Relaxed structures: P-3m1 TiTe2(0001) on Fm-3m BaSe(100)

9 cells of TiTe2(0001) on 5 of BaSe(100), with [1-100] along [001]; the film is strained by +0.9% and −2.9% in the plane and +1.4% along its normal. The learned potential PET-MAD placed the film on the substrate, for up to three pairs of terminations. DFT then relaxed up to 6 Å on each side of the interface, with the rest of the substrate held and the rest of the film rigid, and the same atoms of each slab alone.

The interface (30 Ba, 30 Se, 36 Te and 18 Ti atoms), relaxed in r2SCAN+rVV10:
114
Lattice="4.6734 4.6734 0 -14.0203 9.3468 0 0 0 43.2" pbc="T T F"
Se 0.002 0.005 6.659
Ba -2.334 2.341 6.682
Ba 2.339 2.34 6.682
Se -4.672 4.679 6.659
Se 0.002 4.679 6.659
Ba -7.008 7.014 6.682
Ba -2.334 7.014 6.682
Se -9.345 9.352 6.659
Se -4.672 9.352 6.659
Ba -7.008 11.687 6.682
Ba 0.003 0.005 9.911
Se -2.335 2.343 9.917
Se 2.338 2.343 9.917
Ba -4.67 4.679 9.911
Ba 0.003 4.679 9.911
Se -7.009 7.017 9.917
Se -2.335 7.017 9.917
Ba -9.344 9.352 9.911
Ba -4.67 9.352 9.911
Se -7.008 11.69 9.917
Se 0 0 13.232
Ba -2.337 2.337 13.232
Ba 2.337 2.337 13.232
Se -4.673 4.673 13.232
Se 0 4.673 13.232
Ba -7.01 7.01 13.232
Ba -2.337 7.01 13.232
Se -9.347 9.347 13.232
Se -4.673 9.347 13.232
Ba -7.01 11.684 13.232
Ba 0 0 16.537
Se -2.337 2.337 16.537
Se 2.337 2.337 16.537
Ba -4.673 4.673 16.537
Ba 0 4.673 16.537
Se -7.01 7.01 16.537
Se -2.337 7.01 16.537
Ba -9.347 9.347 16.537
Ba -4.673 9.347 16.537
Se -7.01 11.684 16.537
Ba -2.333 2.34 19.837
Ba -7.003 7.015 19.836
Ba -2.336 7.008 19.84
Ba -11.679 11.685 19.837
Ba -7.01 11.682 19.841
Se 0.004 0.002 19.859
Se -4.673 4.673 19.858
Se 0.004 4.676 19.86
Se -9.345 9.346 19.858
Se -4.667 9.352 19.862
Ba 0.007 0.005 23.14
Se -2.334 2.348 23.073
Ba -4.685 4.659 23.14
Ba 0.009 4.678 23.14
Se -6.997 7.02 23.068
Se -2.33 7.007 23.083
Ba -9.357 9.334 23.139
Ba -4.652 9.365 23.144
Se -11.67 11.683 23.073
Se -7.01 11.687 23.084
Te 0.369 6.623 26.438
Te -9.495 7.127 26.435
Te -2.248 9.227 26.435
Te -12.098 9.746 26.438
Te -8.454 10.791 26.449
Te -0.678 2.964 26.454
Te 2.934 4.027 26.453
Te -3.259 5.596 26.45
Te -5.885 8.166 26.465
Ti 1.416 2.478 28.183
Ti -4.821 4.038 28.158
Ti -1.177 5.072 28.164
Ti 2.45 6.117 28.183
Ti -7.413 6.634 28.187
Ti -3.777 7.677 28.172
Ti -10.009 9.226 28.158
Ti -6.371 10.271 28.172
Ti -8.975 12.871 28.163
Te -0.127 0.935 29.889
Te -2.726 3.538 29.878
Te 0.909 4.572 29.89
Te -5.315 6.127 29.882
Te -1.681 7.17 29.874
Te -7.919 8.731 29.882
Te -4.282 9.764 29.89
Te -10.507 11.321 29.877
Te -6.876 12.366 29.873
Te -0.613 3.048 33.161
Te 3.021 4.087 33.161
Te -6.845 4.606 33.161
Te -3.21 5.645 33.161
Te 0.425 6.683 33.161
Te -9.441 7.202 33.161
Te -5.806 8.241 33.161
Te -12.037 9.799 33.161
Te -8.402 10.837 33.161
Ti -2.161 1.492 34.882
Ti 1.474 2.531 34.882
Ti -4.758 4.089 34.882
Ti -1.123 5.127 34.882
Ti -7.354 6.685 34.882
Ti -3.719 7.724 34.882
Ti -9.95 9.281 34.882
Ti -6.315 10.32 34.882
Ti -8.912 12.916 34.882
Te -0.071 0.997 36.611
Te -2.667 3.593 36.611
Te 0.967 4.632 36.611
Te -5.264 6.19 36.611
Te -1.629 7.228 36.611
Te -11.495 7.747 36.611
Te -7.86 8.786 36.611
Te -4.225 9.824 36.611
Te -10.457 11.382 36.611

The strained slab of P-3m1 TiTe2(0001) alone (36 Te and 18 Ti atoms), relaxed in r2SCAN+rVV10:
54
Lattice="4.6734 4.6734 0 -14.0203 9.3468 0 0 0 24" pbc="T T F"
Te -0.666 2.985 6.935
Te 2.969 4.023 6.934
Te -3.261 5.582 6.935
Te 0.374 6.62 6.935
Te -9.493 7.139 6.934
Te -5.858 8.177 6.934
Te -2.223 9.216 6.934
Te -12.09 9.735 6.934
Te -8.455 10.774 6.934
Ti 1.429 2.48 8.662
Ti -4.801 4.038 8.662
Ti -1.166 5.077 8.662
Ti 2.469 6.115 8.662
Ti -7.397 6.634 8.662
Ti -3.763 7.673 8.662
Ti -9.995 9.23 8.661
Ti -6.359 10.268 8.661
Ti -8.956 12.865 8.661
Te -0.115 0.935 10.368
Te -2.711 3.532 10.368
Te 0.924 4.571 10.368
Te -5.307 6.129 10.368
Te -1.672 7.167 10.368
Te -7.904 8.725 10.367
Te -4.269 9.764 10.368
Te -10.5 11.32 10.367
Te -6.865 12.359 10.367
Te -0.614 3.051 13.601
Te 3.021 4.09 13.601
Te -6.846 4.609 13.601
Te -3.211 5.647 13.601
Te 0.424 6.686 13.601
Te -9.442 7.205 13.601
Te -5.807 8.244 13.601
Te -12.038 9.802 13.601
Te -8.403 10.84 13.601
Ti -2.162 1.495 15.322
Ti 1.473 2.534 15.322
Ti -4.758 4.092 15.322
Ti -1.124 5.13 15.322
Ti -7.355 6.688 15.322
Ti -3.72 7.726 15.322
Ti -9.951 9.284 15.322
Ti -6.316 10.323 15.322
Ti -8.913 12.919 15.322
Te -0.072 1 17.051
Te -2.668 3.596 17.051
Te 0.967 4.635 17.051
Te -5.265 6.192 17.051
Te -1.63 7.231 17.051
Te -11.496 7.75 17.051
Te -7.861 8.789 17.051
Te -4.226 9.827 17.051
Te -10.457 11.385 17.051
